Relaxed structures: Pm-3m Ti3AlC(100) on P63/mmc Co(0001)

3 cells of Ti3AlC(100) on 10 of Co(0001), with [010] along [1-100]; the film is strained by +2.6% and −1.3% in the plane and −0.2% along its normal. The learned potential PET-MAD placed the film on the substrate, for up to three pairs of terminations. DFT then relaxed up to 6 Å on each side of the interface, with the rest of the substrate held and the rest of the film rigid, and the same atoms of each slab alone.

The interface (9 Al, 9 C, 60 Co and 27 Ti atoms), relaxed in r2SCAN+rVV10:
105
Lattice="0 4.2717 0 -12.3313 0 0 0 0 35.84" pbc="T T F"
Co -9.865 1.424 6.697
Co -7.399 1.424 6.697
Co -4.933 1.424 6.697
Co -2.466 1.424 6.697
Co 0 1.424 6.697
Co -11.098 3.56 6.697
Co -8.632 3.56 6.697
Co -6.166 3.56 6.697
Co -3.699 3.56 6.697
Co -1.233 3.56 6.697
Co -11.098 0.712 8.698
Co -8.632 0.712 8.698
Co -6.166 0.712 8.698
Co -3.699 0.712 8.698
Co -1.233 0.712 8.698
Co -9.865 2.848 8.698
Co -7.399 2.848 8.698
Co -4.933 2.848 8.698
Co -2.466 2.848 8.698
Co 0 2.848 8.698
Co -9.865 1.424 10.7
Co -7.399 1.424 10.7
Co -4.933 1.424 10.7
Co -2.466 1.424 10.7
Co 0 1.424 10.7
Co -11.098 3.56 10.7
Co -8.632 3.56 10.7
Co -6.166 3.56 10.7
Co -3.699 3.56 10.7
Co -1.233 3.56 10.7
Co -2.467 2.851 12.65
Co -11.101 0.724 12.671
Co -8.633 0.711 12.651
Co -6.163 0.721 12.671
Co -3.703 0.712 12.664
Co -1.23 0.712 12.661
Co -9.869 2.848 12.656
Co -7.397 2.848 12.655
Co -4.934 2.851 12.67
Co 0.001 2.851 12.667
Co -9.853 1.42 14.714
Co -7.413 1.42 14.705
Co -4.929 1.425 14.745
Co -2.466 1.425 14.677
Co -0.009 1.423 14.745
Co -8.633 3.538 14.681
Co -3.688 3.542 14.692
Co -1.244 3.54 14.686
Co -11.091 3.573 14.678
Co -6.178 3.568 14.685
Co -3.661 0.684 16.639
Co -1.278 0.668 16.641
Co -9.884 2.847 16.637
Co -7.388 2.827 16.644
Co -8.628 0.611 16.658
Co -11.093 0.778 16.688
Co -6.178 0.764 16.681
Co -2.468 2.763 16.676
Co -12.308 2.949 16.655
Co -4.952 2.959 16.661
Ti -4.623 1.681 18.691
Ti -0.451 1.714 18.695
Ti -8.692 1.88 18.696
Al -10.751 3.872 18.836
Al -6.649 3.885 18.835
Al -2.531 3.944 18.819
Ti -10.754 1.755 20.834
C -8.7 1.758 20.819
Ti -6.644 1.759 20.837
C -4.588 1.765 20.815
Ti -2.534 1.772 20.819
C -0.479 1.763 20.817
Ti -4.588 3.901 20.842
Ti -0.479 3.9 20.843
Ti -8.699 3.896 20.851
Ti -8.7 1.757 22.9
Ti -4.583 1.765 22.897
Ti -0.482 1.764 22.897
Al -10.756 3.897 22.903
Al -6.642 3.897 22.903
Al -2.534 3.9 22.901
Ti -10.757 1.76 24.962
C -8.702 1.764 24.973
Ti -6.647 1.76 24.962
C -4.591 1.764 24.973
Ti -2.536 1.76 24.962
C -0.481 1.764 24.973
Ti -8.697 3.9 24.962
Ti -4.586 3.9 24.962
Ti -0.476 3.9 24.962
Ti -8.7 1.764 27.021
Ti -4.59 1.764 27.021
Ti -0.479 1.764 27.021
Al -10.754 3.901 27.05
Al -6.644 3.901 27.05
Al -2.533 3.901 27.05
Ti -10.754 1.764 28.931
Ti -6.643 1.764 28.931
Ti -2.533 1.764 28.931
Ti -8.699 3.897 28.946
Ti -4.588 3.897 28.946
Ti -0.478 3.897 28.946
C -8.698 1.762 29.223
C -4.588 1.762 29.223
C -0.478 1.762 29.223

The strained slab of Pm-3m Ti3AlC(100) alone (9 Al, 9 C and 27 Ti atoms), relaxed in r2SCAN+rVV10:
45
Lattice="0 4.2717 0 -12.3313 0 0 0 0 24" pbc="T T F"
Ti -8.7 1.759 6.758
Ti -4.589 1.759 6.758
Ti -0.479 1.759 6.758
Al -10.755 3.895 6.871
Al -6.644 3.895 6.871
Al -2.534 3.895 6.871
Ti -10.755 1.759 8.792
C -8.7 1.759 8.791
Ti -6.645 1.759 8.792
C -4.59 1.759 8.791
Ti -2.534 1.759 8.792
C -0.479 1.759 8.791
Ti -8.7 3.895 8.813
Ti -4.589 3.895 8.813
Ti -0.479 3.895 8.813
Ti -8.699 1.759 10.859
Ti -4.589 1.759 10.859
Ti -0.478 1.759 10.859
Al -10.755 3.895 10.878
Al -6.644 3.895 10.878
Al -2.534 3.895 10.878
Ti -10.757 1.756 12.933
C -8.702 1.761 12.944
Ti -6.647 1.756 12.933
C -4.592 1.761 12.944
Ti -2.537 1.756 12.933
C -0.481 1.761 12.944
Ti -8.697 3.896 12.934
Ti -4.586 3.896 12.934
Ti -0.476 3.896 12.934
Ti -8.7 1.76 14.992
Ti -4.59 1.76 14.992
Ti -0.479 1.76 14.992
Al -10.755 3.898 15.021
Al -6.644 3.898 15.021
Al -2.534 3.898 15.021
Ti -10.754 1.76 16.902
Ti -6.644 1.76 16.902
Ti -2.533 1.76 16.902
Ti -8.699 3.894 16.918
Ti -4.589 3.894 16.918
Ti -0.478 3.894 16.918
C -8.699 1.759 17.195
C -4.588 1.759 17.195
C -0.478 1.759 17.195

The interface (9 Al, 9 C, 60 Co and 27 Ti atoms), relaxed in r2SCAN+rVV10:
105
Lattice="0 4.2717 0 -12.3313 0 0 0 0 35.84" pbc="T T F"
Co -9.865 1.424 6.871
Co -7.399 1.424 6.871
Co -4.933 1.424 6.871
Co -2.466 1.424 6.871
Co 0 1.424 6.871
Co -11.098 3.56 6.871
Co -8.632 3.56 6.871
Co -6.166 3.56 6.871
Co -3.699 3.56 6.871
Co -1.233 3.56 6.871
Co -11.098 0.712 8.873
Co -8.632 0.712 8.873
Co -6.166 0.712 8.873
Co -3.699 0.712 8.873
Co -1.233 0.712 8.873
Co -9.865 2.848 8.873
Co -7.399 2.848 8.873
Co -4.933 2.848 8.873
Co -2.466 2.848 8.873
Co 0 2.848 8.873
Co -9.865 1.424 10.874
Co -7.399 1.424 10.874
Co -4.933 1.424 10.874
Co -2.466 1.424 10.874
Co 0 1.424 10.874
Co -11.098 3.56 10.874
Co -8.632 3.56 10.874
Co -6.166 3.56 10.874
Co -3.699 3.56 10.874
Co -1.233 3.56 10.874
Co -11.093 0.707 12.825
Co -6.169 0.71 12.827
Co -3.699 0.714 12.845
Co -1.236 0.71 12.835
Co -4.93 2.845 12.831
Co -0.003 2.842 12.831
Co -9.861 2.854 12.838
Co -7.405 2.856 12.834
Co -8.632 0.725 12.857
Co -2.469 2.852 12.855
Co -12.329 1.378 14.858
Co -9.89 1.424 14.886
Co -7.379 1.424 14.879
Co -4.936 1.398 14.873
Co -2.462 1.409 14.88
Co -11.104 3.537 14.867
Co -6.165 3.543 14.859
Co -3.727 3.54 14.893
Co -1.214 3.53 14.885
Co -8.631 3.565 14.884
Co -11.115 0.628 16.849
Co -6.144 0.633 16.834
Co -8.63 0.866 16.814
Co -12.325 2.7 16.828
Co -7.398 2.892 16.85
Co -2.474 2.912 16.84
Co -3.668 0.731 16.869
Co -1.249 0.688 16.858
Co -4.957 2.751 16.86
Co -9.864 2.91 16.858
C -2.386 4.059 18.508
C -6.459 3.806 18.554
C -10.598 3.868 18.601
Ti -10.591 1.745 18.965
Ti -6.489 1.715 18.977
Ti -2.358 1.843 18.989
Ti -8.53 3.805 18.967
Ti -4.421 3.93 19.011
Ti -0.326 3.955 18.975
Ti -10.585 3.884 20.826
Ti -6.496 3.868 20.82
Ti -2.358 3.946 20.817
Al -8.536 1.729 20.899
Al -4.423 1.775 20.901
Al -0.315 1.787 20.901
Ti -10.59 1.758 22.923
Ti -6.482 1.754 22.922
Ti -2.368 1.771 22.924
C -10.591 3.894 22.906
Ti -8.535 3.886 22.918
C -6.48 3.891 22.904
Ti -4.425 3.9 22.907
C -2.37 3.905 22.903
Ti -0.314 3.905 22.918
Al -8.537 1.763 24.986
Al -4.426 1.763 24.986
Al -0.316 1.763 24.986
Ti -10.589 3.895 24.993
Ti -6.478 3.895 24.993
Ti -2.368 3.895 24.993
Ti -10.588 1.76 27.038
Ti -6.478 1.76 27.038
Ti -2.367 1.76 27.038
C -10.594 3.896 27.063
Ti -8.539 3.893 27.061
C -6.484 3.896 27.063
Ti -4.429 3.893 27.061
C -2.373 3.896 27.063
Ti -0.318 3.893 27.061
Al -8.535 1.762 28.979
Al -4.424 1.762 28.979
Al -0.314 1.762 28.979
Ti -10.591 3.894 29.067
Ti -6.481 3.894 29.067
Ti -2.371 3.894 29.067

The strained slab of Pm-3m Ti3AlC(100) alone (9 Al, 9 C and 27 Ti atoms), relaxed in r2SCAN+rVV10:
45
Lattice="0 4.2717 0 -12.3313 0 0 0 0 24" pbc="T T F"
C -10.589 3.89 6.735
C -6.478 3.89 6.735
C -2.368 3.89 6.735
Ti -10.589 1.754 7.025
Ti -6.478 1.754 7.025
Ti -2.368 1.754 7.025
Ti -8.534 3.89 7.043
Ti -4.423 3.89 7.043
Ti -0.313 3.89 7.043
Al -8.534 1.754 8.953
Al -4.423 1.754 8.953
Al -0.313 1.754 8.953
Ti -10.588 3.89 8.962
Ti -6.479 3.89 8.962
Ti -2.368 3.89 8.962
C -10.589 3.89 11.035
Ti -8.534 3.89 11.046
C -6.478 3.89 11.035
Ti -4.423 3.89 11.046
C -2.368 3.89 11.035
Ti -0.313 3.89 11.045
Ti -10.588 1.754 11.054
Ti -6.478 1.754 11.054
Ti -2.368 1.754 11.053
Al -8.535 1.756 13.112
Al -4.425 1.756 13.112
Al -0.314 1.756 13.112
Ti -10.587 3.889 13.119
Ti -6.477 3.889 13.119
Ti -2.366 3.889 13.119
Ti -10.586 1.754 15.164
Ti -6.476 1.754 15.164
Ti -2.365 1.754 15.164
C -10.592 3.89 15.19
Ti -8.537 3.886 15.187
C -6.482 3.89 15.19
Ti -4.427 3.886 15.187
C -2.372 3.89 15.19
Ti -0.317 3.886 15.187
Al -8.533 1.755 17.105
Al -4.423 1.755 17.105
Al -0.312 1.755 17.105
Ti -10.59 3.888 17.194
Ti -6.479 3.888 17.194
Ti -2.369 3.888 17.194
